Relaxed point defects in Ag2ZnSiO4 (Pc)

Each is one defect in a periodic cell, named by the atoms that it adds and removes. Nearby atoms may have rearranged, and its site needn't be the most stable one. Unless it was free, the lattice is the bulk crystal's, which may come from another functional.

Al in place of one Si atom (Ag16AlO32Si7Zn8, charge +1), loosely relaxed in r2SCAN:
64
Lattice="-5.3766 5.4561 6.9334 5.3766 5.4561 -6.9334 -5.5568 5.4561 -6.9881" pbc="T T T"
Ag -2.797 9.816 -10.297
O -0.429 10.108 -10.128
Ag -2.922 6.952 -8.781
O -0.319 7.737 -8.838
Si 0.059 9.343 -8.758
Ag -2.895 12.482 -8.656
Ag 2.669 7.104 -8.644
O -4.048 14.677 -8.445
O -3.846 9.21 -8.261
O -0.695 9.989 -7.47
Zn -2.594 9.919 -6.958
Ag -5.457 12.025 -6.966
Ag -0.312 6.7 -6.888
Ag -5.547 6.377 -6.789
O -3.293 6.303 -6.697
O 2.185 6.321 -6.493
O -3.177 11.731 -6.467
O -2.255 8.781 -5.371
Ag -5.552 14.768 -5.373
Ag -0.075 8.937 -5.26
Al -2.67 7.057 -5.249
Si 2.614 7.193 -5.178
Ag -5.737 9.523 -5.164
Si -2.746 12.621 -5.147
O -6.708 7.198 -4.997
O -6.61 12.578 -4.951
O -1.158 6.166 -4.946
O 1.903 6.615 -3.828
O -3.666 6.818 -3.836
O -3.522 12.023 -3.831
Ag -2.511 4.735 -3.489
Zn -5.569 6.586 -3.538
Ag -3.061 9.606 -3.539
Zn -5.439 12.089 -3.488
Zn 0.037 6.382 -3.388
Ag -8.27 9.857 -3.409
O -0.454 10.002 -3.134
O -5.936 10.208 -3.095
O -0.263 4.512 -2.882
O -0.554 7.586 -2.001
O -5.978 7.765 -2.015
O -0.328 2.074 -1.838
Si -0.098 9.15 -1.776
Si -5.556 9.321 -1.756
O -3.683 4.036 -1.67
Ag -2.922 7.064 -1.699
Si 0.101 3.628 -1.563
O -3.941 9.479 -1.529
O -0.919 9.728 -0.481
O -6.359 9.905 -0.465
O -0.746 4.196 -0.271
Zn -2.69 4.424 -0.027
Ag -5.378 6.733 -0.001
Zn -8.284 9.844 -0.037
Zn -2.806 9.909 -0.002
O -3.015 6.306 0.434
O -3.282 3.299 1.498
O -3.119 8.758 1.538
O -8.548 8.735 1.557
Ag -5.469 9.228 1.682
Si -2.665 7.199 1.768
O -6.507 7.045 2.002
O -3.497 6.607 3.049
Zn -5.433 6.437 3.5

Al in place of one Si atom (Ag16AlO32Si7Zn8, atomic moments summing to 1 μB), relaxed in r2SCAN:
64
Lattice="-5.3766 5.4561 6.9334 5.3766 5.4561 -6.9334 -5.5568 5.4561 -6.9881" pbc="T T T"
Ag -2.816 9.796 -10.289
O -0.454 10.113 -10.134
O -0.362 7.755 -8.862
Ag -2.878 6.983 -8.799
Si 0.028 9.353 -8.759
Ag -2.887 12.49 -8.658
Ag 2.666 7.118 -8.647
O -4.036 14.68 -8.442
O -3.868 9.238 -8.254
O -0.735 10.01 -7.486
Ag -5.462 12.029 -6.96
Ag -0.282 6.689 -6.914
Zn -2.619 9.911 -6.941
Ag -5.522 6.415 -6.771
O -3.271 6.295 -6.71
O 2.202 6.315 -6.493
O -3.184 11.732 -6.463
O -2.292 8.762 -5.396
Ag -5.516 14.754 -5.364
Al -2.66 7.04 -5.254
Ag -0.085 8.949 -5.258
Si 2.618 7.188 -5.176
Ag -5.697 9.505 -5.164
Si -2.753 12.622 -5.146
O -6.706 7.2 -4.992
O -6.621 12.553 -4.956
O -1.128 6.195 -4.946
O -3.668 6.776 -3.857
O 1.904 6.606 -3.829
O -3.537 12.053 -3.826
Ag -2.531 4.668 -3.506
Zn -5.557 6.578 -3.547
Ag -3.014 9.624 -3.523
Zn -5.452 12.085 -3.486
Zn 0.026 6.395 -3.391
Ag -8.255 9.835 -3.42
O -0.447 10.021 -3.106
O -5.926 10.206 -3.081
O -0.269 4.525 -2.883
O -0.531 7.597 -1.987
O -5.971 7.756 -2.024
O -0.342 2.092 -1.841
Si -0.09 9.165 -1.76
Si -5.543 9.308 -1.75
Ag -2.909 7.062 -1.741
Si 0.085 3.646 -1.562
O -3.722 4.029 -1.643
O -3.934 9.459 -1.507
O -0.905 9.73 -0.458
O -6.349 9.871 -0.456
O -0.766 4.209 -0.27
Zn -2.709 4.423 -0.024
Ag -5.378 6.732 0.005
Zn -8.271 9.854 -0.043
Zn -2.792 9.905 0.004
O -3.026 6.308 0.42
O -3.27 3.291 1.502
O -8.55 8.732 1.539
O -3.12 8.749 1.54
Ag -5.471 9.247 1.696
Si -2.674 7.187 1.761
O -6.518 7.047 2.013
O -3.505 6.593 3.039
Zn -5.431 6.443 3.506

Al in place of one Si atom (Ag16AlO32Si7Zn8, charge +2, atomic moments summing to 1 μB), loosely relaxed in r2SCAN:
64
Lattice="-5.3766 5.4561 6.9334 5.3766 5.4561 -6.9334 -5.5568 5.4561 -6.9881" pbc="T T T"
Ag -2.809 9.816 -10.285
O -0.434 10.102 -10.128
Ag -2.937 6.943 -8.785
O -0.312 7.724 -8.832
Si 0.061 9.333 -8.759
Ag 2.667 7.092 -8.651
Ag -2.932 12.468 -8.674
O -4.058 14.683 -8.45
O -3.842 9.189 -8.249
O -0.684 9.976 -7.462
Zn -2.59 9.93 -6.96
Ag -5.438 12.017 -6.954
Ag -0.312 6.69 -6.87
Ag -5.555 6.374 -6.767
O -3.317 6.323 -6.701
O 2.181 6.336 -6.501
O -3.158 11.747 -6.484
O -2.255 8.792 -5.355
O 2.076 8.763 -5.423
Ag -5.557 14.76 -5.375
Ag -0.086 8.938 -5.268
Al -2.678 7.066 -5.241
Si 2.602 7.198 -5.175
Ag -5.763 9.534 -5.168
Si -2.731 12.626 -5.154
O -6.719 7.204 -4.993
O -6.6 12.586 -4.952
O -1.186 6.147 -4.927
O 1.88 6.613 -3.833
O -3.68 6.847 -3.823
O -3.502 12.004 -3.843
Ag -2.512 4.738 -3.48
Zn -5.596 6.584 -3.52
Ag -3.06 9.576 -3.516
Zn -5.421 12.086 -3.49
Zn 0.022 6.362 -3.362
Ag -8.276 9.864 -3.403
O -0.468 9.989 -3.144
O -5.935 10.203 -3.1
O -0.262 4.479 -2.885
O -0.58 7.582 -1.989
O -5.992 7.764 -1.993
O -0.307 2.043 -1.821
Si -0.111 9.148 -1.774
Si -5.564 9.322 -1.755
O -3.679 4.041 -1.678
Ag -2.933 7.044 -1.702
Si 0.103 3.609 -1.555
O -3.945 9.476 -1.53
O -0.923 9.74 -0.479
O -6.364 9.924 -0.467
O -0.752 4.186 -0.271
Zn -2.693 4.42 -0.023
Ag -5.353 6.724 -0.015
Zn -8.294 9.84 -0.036
Zn -2.81 9.919 0.002
O -3.018 6.317 0.435
O -3.122 8.768 1.542
O -8.538 8.744 1.568
Ag -5.471 9.243 1.673
Si -2.656 7.213 1.771
O -6.489 7.052 1.987
O -3.487 6.611 3.053
Zn -5.439 6.428 3.492

Pd in place of one Ag atom (Ag15O32PdSi8Zn8, charge +1), loosely relaxed in r2SCAN:
64
Lattice="-5.3766 5.4561 6.9334 5.3766 5.4561 -6.9334 -5.5568 5.4561 -6.9881" pbc="T T T"
O -1.417 12.148 -12.145
O -0.551 10.09 -10.028
O -0.532 7.686 -8.93
Ag -2.844 7.027 -8.789
Si -0.075 9.247 -8.71
Ag -2.844 12.646 -8.701
Ag 2.363 6.948 -8.599
O -3.888 9.579 -8.385
O -0.801 9.833 -7.363
Ag -5.198 12.233 -7.031
Ag -0.294 6.586 -6.896
Zn -2.685 9.893 -6.9
O -3.059 6.359 -6.579
O -3.049 11.768 -6.471
O 1.919 6.079 -6.417
O 2.216 8.559 -5.416
O -3.198 8.756 -5.427
Ag -5.565 14.729 -5.284
Si 2.497 6.967 -5.17
Si -2.801 7.182 -5.195
Ag -0.089 9.202 -5.25
Si -2.685 12.706 -5.18
Ag 0.015 4.019 -5.109
Ag -5.509 9.394 -5.069
O -6.432 12.316 -5.083
O -1.22 7.062 -4.751
O -3.712 6.592 -3.972
O -3.456 12.127 -3.853
O 1.807 6.506 -3.765
Zn -5.611 6.486 -3.619
Ag 2.592 4.142 -3.485
Ag -2.686 4.418 -3.523
Ag -8.095 9.68 -3.523
Zn -5.39 12.011 -3.482
Ag -2.707 9.843 -3.415
Zn -0.105 6.594 -3.227
O -0.388 10.176 -3.131
O -5.814 10.159 -2.979
O -0.549 4.716 -2.682
O -5.941 7.656 -2.085
O 0.013 2.093 -2.019
Ag -2.908 6.923 -1.858
O -0.53 7.908 -1.776
Si -5.448 9.178 -1.711
Si 0.013 9.464 -1.718
Si 0.133 3.702 -1.623
O -3.825 3.845 -1.553
O -3.829 9.192 -1.483
O -9.314 9.496 -1.536
O -0.752 10.275 -0.458
O -6.233 9.671 -0.367
Pd -0.64 1.478 -0.185
O -0.737 3.58 -0.189
Zn -2.687 9.825 -0.062
Zn -2.712 4.217 -0.012
Ag -5.29 6.564 -0.023
Zn -8.157 9.935 -0.028
O -2.874 6.13 0.305
O -2.863 8.585 1.416
O -8.621 8.763 1.464
Si -2.48 7.003 1.64
O -6.435 7.276 1.951
O -3.323 6.463 2.933
Zn -5.243 6.498 3.239

Pd in place of one Ag atom (Ag15O32PdSi8Zn8, charge +3), loosely relaxed in r2SCAN:
64
Lattice="-5.3766 5.4561 6.9334 5.3766 5.4561 -6.9334 -5.5568 5.4561 -6.9881" pbc="T T T"
O -1.561 11.548 -11.818
O -0.549 9.82 -9.866
Ag -2.725 7.137 -8.814
O -0.35 7.414 -8.774
Ag -3.031 12.543 -8.805
Ag 2.87 7.169 -8.734
O -3.856 9.612 -8.586
Si -0.024 9.003 -8.55
O -0.855 9.542 -7.231
Zn -2.765 9.993 -7.024
Ag -5.451 12.163 -7.046
O -3.329 6.288 -6.735
O 2.089 6.357 -6.605
Ag -0.179 6.51 -6.614
O -3.062 11.868 -6.578
Pd -5.294 5.985 -6.059
O -3.406 8.79 -5.581
Si -3.022 7.213 -5.367
Ag -5.611 8.932 -5.412
Si 2.673 7.01 -5.229
Ag -0.245 9.559 -5.191
Si -2.696 12.71 -5.209
Ag -5.504 14.367 -5.087
O -6.51 12.35 -4.965
O -1.538 6.998 -4.81
O -4.216 6.561 -4.414
O 1.671 6.92 -3.954
O -3.481 12.072 -3.919
Ag 2.558 4.234 -3.58
Ag -2.693 9.861 -3.503
Ag -2.801 4.584 -3.358
Zn -0.186 6.729 -3.409
Zn -5.37 11.783 -3.437
Zn -5.822 6.25 -3.197
O -5.848 9.909 -3.154
O -0.312 10.24 -3.151
O -0.451 4.793 -3.065
O -0.295 2.355 -1.93
O -5.923 7.569 -1.872
O -0.584 7.931 -1.885
Si 0.083 3.919 -1.754
Si -5.441 9.139 -1.763
Ag -2.833 7.097 -1.707
Si 0.016 9.461 -1.74
O -3.815 9.246 -1.547
O -9.314 9.411 -1.549
O -3.799 3.823 -1.413
O -0.745 10.268 -0.505
O -0.646 4.539 -0.426
O -6.205 9.762 -0.447
Zn -8.115 9.812 -0.093
Zn -2.694 9.969 -0.11
Zn -2.581 4.34 -0.008
Ag -5.287 6.497 0.091
O -3.012 6.185 0.445
O -2.829 8.696 1.362
O -2.249 3.128 1.516
O -8.541 8.828 1.535
Si -2.561 7.114 1.715
Ag -5.503 9.458 1.754
O -6.447 7.23 1.959
O -3.411 6.677 3.037
Ag -2.69 4.384 3.464
Zn -5.315 6.707 3.473

Pd in place of one Ag atom (Ag15O32PdSi8Zn8, charge -1), loosely relaxed in r2SCAN:
64
Lattice="-5.3766 5.4561 6.9334 5.3766 5.4561 -6.9334 -5.5568 5.4561 -6.9881" pbc="T T T"
O -1.35 12.074 -11.999
Ag -2.718 9.703 -10.514
O -0.42 10.064 -9.995
O -0.556 7.657 -8.919
Ag -2.907 7.201 -8.676
Si -0.054 9.198 -8.657
Ag -2.923 12.537 -8.655
Ag 2.719 7.026 -8.606
O -3.838 9.71 -8.496
O 1.555 9.244 -8.399
O -4.004 14.79 -8.421
O -0.831 9.792 -7.341
Ag -0.175 6.512 -6.943
Zn -2.734 9.92 -6.922
Ag -5.385 12.124 -6.926
O -3.182 6.343 -6.543
O 2 6.101 -6.405
O -3.112 11.786 -6.423
O -3.207 8.779 -5.431
Ag -5.598 9.218 -5.335
Ag -5.576 14.745 -5.294
Si 2.613 6.986 -5.176
Si -2.799 7.204 -5.213
Ag 0.021 9.263 -5.198
Si -2.741 12.679 -5.103
O -6.625 12.406 -4.99
O -1.189 7.116 -4.931
O -3.591 6.635 -3.897
O 1.883 6.572 -3.781
O -3.558 12.126 -3.791
Zn -5.493 6.475 -3.564
Zn -0.042 6.52 -3.495
Ag -8.228 9.71 -3.464
Zn -5.488 11.949 -3.485
Ag -2.653 4.448 -3.351
Ag -2.727 9.85 -3.403
O -0.308 4.594 -3.211
O -5.86 10.049 -3.154
O -0.435 10.122 -3.018
O -5.968 7.606 -2.059
O -0.474 7.664 -1.985
O -0.038 2.302 -1.891
Si 0.145 3.934 -1.777
Si -5.531 9.165 -1.807
Ag -2.784 6.99 -1.711
Si -0.056 9.224 -1.693
O -3.929 9.236 -1.499
O -0.779 4.589 -0.605
O -6.386 9.732 -0.535
O -0.872 9.727 -0.381
Pd -0.481 1.605 0.019
Zn -2.599 4.268 -0.014
Ag -5.405 6.592 0.029
Zn -2.766 9.792 -0.039
Zn -8.285 9.924 0
O -3.115 6.133 0.458
O -3.041 3.13 1.507
O -3.126 8.59 1.478
Ag -5.442 9.305 1.535
O -8.554 8.779 1.565
Si -2.68 7.038 1.756
O -6.508 7.107 2.084
O -3.451 6.504 3.095
Zn -5.359 6.523 3.524

Pd in place of one Ag atom (Ag15O32PdSi8Zn8, atomic moments summing to 1 μB), loosely relaxed in r2SCAN:
64
Lattice="-5.3766 5.4561 6.9334 5.3766 5.4561 -6.9334 -5.5568 5.4561 -6.9881" pbc="T T T"
Ag -2.753 9.721 -10.491
O -0.447 10.033 -9.985
O -0.534 7.615 -8.897
Ag 2.644 6.998 -8.656
Ag -2.877 7.127 -8.714
Si -0.053 9.163 -8.658
Ag -2.93 12.562 -8.68
O -3.842 9.617 -8.466
O 1.564 9.222 -8.418
O -0.807 9.757 -7.327
Ag -5.393 12.044 -6.983
Ag -0.192 6.504 -6.869
Zn -2.707 9.905 -6.92
O 2.043 6.177 -6.453
O -3.185 6.353 -6.545
O -3.122 11.773 -6.47
O -3.216 8.775 -5.425
Ag -5.535 9.233 -5.273
Ag -5.579 14.709 -5.319
Si 2.607 7.015 -5.163
Si -2.818 7.198 -5.2
Ag 0.025 9.237 -5.214
Si -2.754 12.675 -5.153
O -6.728 6.65 -5.055
O -6.587 12.431 -5.022
O -1.216 7.096 -4.877
O -3.64 6.626 -3.905
O 1.828 6.592 -3.797
O -3.558 12.106 -3.842
Zn -5.531 6.445 -3.525
Zn -5.487 11.943 -3.492
Ag -2.681 4.44 -3.404
Zn -0.08 6.569 -3.397
Ag -8.228 9.741 -3.443
Ag -2.72 9.859 -3.396
O -0.373 4.647 -3.068
O -5.868 10.049 -3.129
O -0.409 10.124 -3.076
O -5.964 7.612 -2.033
O -0.065 2.222 -1.947
O -0.518 7.748 -1.885
Ag -2.847 7.01 -1.771
Si -5.522 9.172 -1.782
Si 0.145 3.845 -1.741
Si -0.046 9.312 -1.694
O -3.915 9.257 -1.493
O -9.374 9.373 -1.485
O -6.353 9.734 -0.492
O -0.738 4.278 -0.425
O -0.844 9.983 -0.423
Pd -0.432 1.475 -0.007
Zn -2.665 4.316 -0.027
Ag -5.393 6.575 0.016
Zn -2.759 9.83 -0.044
Zn -8.251 9.937 -0.003
O -3.06 6.189 0.398
O -2.974 3.165 1.519
O -3.081 8.632 1.461
O -8.592 8.77 1.529
Ag -5.43 9.346 1.636
Si -2.642 7.072 1.719
O -6.514 7.145 2.021
O -3.434 6.524 3.038
Zn -5.347 6.517 3.418

Pd in place of one Ag atom (Ag15O32PdSi8Zn8, charge +2, atomic moments summing to 1 μB), loosely relaxed in r2SCAN:
64
Lattice="-5.3766 5.4561 6.9334 5.3766 5.4561 -6.9334 -5.5568 5.4561 -6.9881" pbc="T T T"
O -1.566 11.552 -11.813
O -0.53 9.843 -9.855
Ag -2.721 7.151 -8.825
O -0.353 7.428 -8.793
Ag -3.04 12.554 -8.809
Ag 2.86 7.14 -8.739
O -3.858 9.612 -8.577
Si -0.018 9.012 -8.549
O -0.847 9.537 -7.226
Zn -2.755 9.993 -7.032
Ag -5.426 12.168 -7.044
O -3.333 6.29 -6.737
O 2.081 6.345 -6.6
Ag -0.2 6.534 -6.615
O -3.051 11.867 -6.583
Pd -5.3 5.982 -6.055
O -3.388 8.794 -5.589
Si -3.024 7.216 -5.371
Ag -5.61 8.968 -5.39
Si 2.665 7.006 -5.229
Ag -0.232 9.548 -5.178
Si -2.685 12.704 -5.212
Ag -5.478 14.348 -5.067
O -6.529 12.321 -4.978
O -1.548 6.985 -4.8
O -4.224 6.583 -4.416
O 1.662 6.917 -3.956
O -3.483 12.067 -3.93
Ag 2.576 4.227 -3.582
Ag -2.699 9.845 -3.502
Ag -8.239 9.852 -3.527
Zn -5.376 11.804 -3.456
Ag -2.796 4.584 -3.361
Zn -0.19 6.725 -3.403
Zn -5.828 6.264 -3.201
O -5.829 9.93 -3.153
O -0.312 10.249 -3.14
O -0.456 4.806 -3.046
O -0.298 2.361 -1.926
O -5.938 7.589 -1.886
O -0.601 7.939 -1.892
Si -5.443 9.154 -1.764
Si 0.08 3.925 -1.746
Ag -2.837 7.08 -1.715
Si 0.009 9.463 -1.735
O -3.816 9.234 -1.544
O -9.325 9.403 -1.535
O -3.791 3.812 -1.408
O -6.206 9.773 -0.45
O -0.754 10.271 -0.503
O -0.646 4.528 -0.407
Zn -8.111 9.818 -0.094
Zn -2.697 9.965 -0.109
Zn -2.578 4.334 -0.006
Ag -5.296 6.507 0.075
O -3.031 6.174 0.435
O -2.841 8.68 1.348
O -2.261 3.117 1.508
O -8.521 8.822 1.531
Si -2.57 7.102 1.705
Ag -5.44 9.432 1.758
O -6.444 7.199 1.964
O -3.421 6.673 3.03
Zn -5.319 6.713 3.483

N in place of one O atom (Ag16NO31Si8Zn8, charge -1), loosely relaxed in r2SCAN:
64
Lattice="-5.3766 5.4561 6.9334 5.3766 5.4561 -6.9334 -5.5568 5.4561 -6.9881" pbc="T T T"
Ag -2.789 9.862 -10.353
O -0.472 10.071 -10.061
O -0.393 7.652 -8.934
Ag -2.803 12.495 -8.755
Ag -3.002 6.87 -8.71
Ag 2.599 7.142 -8.729
Si -0.064 9.227 -8.709
O -3.999 9.396 -8.463
O -3.942 14.623 -8.377
O -0.913 9.782 -7.424
Zn -2.82 9.813 -6.997
Ag -0.191 6.499 -6.922
Ag -5.423 11.99 -6.908
Ag -5.281 6.479 -6.778
N -3.089 6.338 -6.64
O -3.127 11.713 -6.559
O 2.2 6.328 -6.541
O -3.175 8.797 -5.384
Ag -5.504 9.231 -5.296
Ag -0.109 9.333 -5.284
Ag -5.462 14.732 -5.326
Si -2.75 7.203 -5.23
Si 2.63 7.169 -5.201
Si -2.738 12.557 -5.209
O -6.696 7.03 -5.013
O -6.612 12.525 -4.977
O -1.142 7.153 -4.885
O -3.562 6.629 -3.908
O 1.845 6.603 -3.883
O -3.577 11.993 -3.923
Zn -5.479 6.487 -3.591
Ag -2.756 4.385 -3.493
Zn -5.491 11.931 -3.499
Zn -0.053 6.509 -3.435
Ag -8.197 9.798 -3.401
Ag -2.611 9.846 -3.387
O -0.441 4.626 -3.06
O -5.871 10.054 -3.079
O -0.281 10.065 -3.039
O -5.834 7.602 -2.035
O -0.481 2.212 -1.917
O -0.49 7.634 -1.908
Ag -2.805 7.055 -1.768
Si -5.444 9.169 -1.76
Si -0.043 3.774 -1.71
Si 0.011 9.178 -1.685
O -3.846 3.981 -1.484
O -3.841 9.328 -1.496
O -0.838 4.364 -0.405
O -6.253 9.639 -0.426
O -0.826 9.809 -0.429
Zn -2.733 4.453 0.028
Ag -5.409 6.54 0.011
Zn -8.182 9.915 0
Zn -2.73 9.919 -0.012
O -3.097 6.327 0.465
O -3.135 3.295 1.538
O -8.513 8.667 1.491
O -3.082 8.773 1.528
Ag -5.467 9.303 1.702
Si -2.664 7.211 1.775
O -6.511 6.96 2.01
O -3.458 6.672 3.102
Zn -5.379 6.515 3.529

N in place of one O atom (Ag16NO31Si8Zn8, charge +1), loosely relaxed in r2SCAN:
64
Lattice="-5.3766 5.4561 6.9334 5.3766 5.4561 -6.9334 -5.5568 5.4561 -6.9881" pbc="T T T"
Ag -2.818 9.838 -10.328
O -0.484 10.031 -10.039
O -0.581 7.601 -8.912
Ag 2.52 7.018 -8.712
Si -0.135 9.178 -8.681
Ag -2.897 12.454 -8.728
Ag -2.861 6.926 -8.613
O -3.999 9.297 -8.412
O 1.469 9.281 -8.382
O -3.934 14.693 -8.402
O -0.954 9.741 -7.381
Ag -5.181 6.608 -7.057
Zn -2.855 9.87 -6.952
Ag -0.264 6.49 -6.863
Ag -5.476 12.024 -6.943
N -3.12 6.312 -6.587
O 2.118 6.307 -6.557
O -3.162 11.767 -6.538
O -3.197 8.79 -5.36
Ag -5.548 9.241 -5.293
Ag -0.042 9.366 -5.276
Ag -5.497 14.698 -5.338
O -6.628 6.895 -5.174
Si 2.68 7.127 -5.241
Si -2.748 7.231 -5.154
Si -2.745 12.604 -5.186
O -6.611 12.505 -4.973
O -1.14 7.116 -4.889
O -3.6 6.587 -3.916
O 1.917 6.591 -3.892
O -3.58 12.026 -3.901
Zn -5.555 6.456 -3.592
Zn -5.486 11.921 -3.509
Ag -2.734 4.399 -3.369
Zn 0.015 6.522 -3.416
Ag -8.203 9.825 -3.436
Ag -2.612 9.891 -3.355
O -0.41 4.638 -3.051
O -5.855 10.047 -3.087
O -0.283 10.099 -3.062
O -5.905 7.587 -2.055
O -0.524 2.21 -1.895
O -0.508 7.68 -1.937
Si -5.458 9.141 -1.776
Si -0.052 3.781 -1.696
Ag -2.875 6.979 -1.733
Si 0.01 9.219 -1.702
O -3.844 9.221 -1.496
O -0.85 4.377 -0.397
O -6.251 9.677 -0.445
O -0.792 9.888 -0.433
Zn -2.762 4.426 0.008
Ag -5.431 6.519 -0.012
Zn -8.164 9.848 0.007
Zn -2.718 9.893 -0.039
O -3.136 6.294 0.52
O -3.042 3.265 1.542
O -3.061 8.768 1.524
O -8.519 8.725 1.554
Ag -5.406 9.241 1.703
Si -2.663 7.206 1.806
O -6.515 6.998 2
O -3.425 6.724 3.191
Zn -5.379 6.546 3.504

N in place of one O atom (Ag16NO31Si8Zn8, atomic moments summing to 0.9 μB), loosely relaxed in r2SCAN:
64
Lattice="-5.3766 5.4561 6.9334 5.3766 5.4561 -6.9334 -5.5568 5.4561 -6.9881" pbc="T T T"
Ag -2.795 9.858 -10.356
O -0.475 10.053 -10.047
O -0.479 7.629 -8.923
Ag 2.595 7.109 -8.721
Si -0.089 9.206 -8.695
Ag -2.846 12.492 -8.75
Ag -2.919 6.924 -8.65
O -3.969 9.332 -8.44
O -3.943 14.681 -8.388
O -0.919 9.757 -7.396
Ag -5.264 6.539 -6.959
Zn -2.822 9.851 -6.97
Ag -0.256 6.541 -6.908
Ag -5.45 12.006 -6.93
N -3.112 6.313 -6.594
O 2.155 6.319 -6.56
O -3.145 11.741 -6.555
O -3.191 8.786 -5.377
Ag -5.533 9.243 -5.281
Ag -0.06 9.359 -5.278
Ag -5.496 14.723 -5.334
Si 2.663 7.145 -5.234
Si -2.756 7.218 -5.167
Si -2.746 12.58 -5.202
O -6.651 6.944 -5.107
O -6.601 12.528 -4.972
O -1.146 7.12 -4.892
O -3.603 6.596 -3.914
O 1.889 6.601 -3.897
O -3.571 12 -3.913
Zn -5.533 6.477 -3.576
Zn -5.478 11.927 -3.507
Ag -2.712 4.374 -3.426
Zn -0.005 6.523 -3.431
Ag -8.208 9.806 -3.423
Ag -2.611 9.867 -3.372
O -0.396 4.641 -3.056
O -5.879 10.059 -3.079
O -0.285 10.088 -3.058
O -5.876 7.609 -2.033
O -0.478 2.215 -1.93
O -0.491 7.664 -1.928
Ag -2.822 7.038 -1.755
Si -5.458 9.17 -1.762
Si -0.019 3.775 -1.711
Si 0.008 9.208 -1.699
O -3.866 3.914 -1.468
O -3.85 9.291 -1.5
O -0.817 4.357 -0.405
O -6.257 9.682 -0.43
O -0.815 9.858 -0.436
Zn -2.722 4.441 0.012
Ag -5.392 6.533 -0.002
Zn -8.171 9.868 0.012
Zn -2.737 9.912 -0.025
O -3.097 6.304 0.492
O -3.072 3.28 1.531
O -8.539 8.693 1.524
O -3.072 8.764 1.519
Ag -5.432 9.275 1.702
Si -2.654 7.205 1.79
O -6.514 6.992 1.992
O -3.436 6.693 3.143
Zn -5.371 6.537 3.492
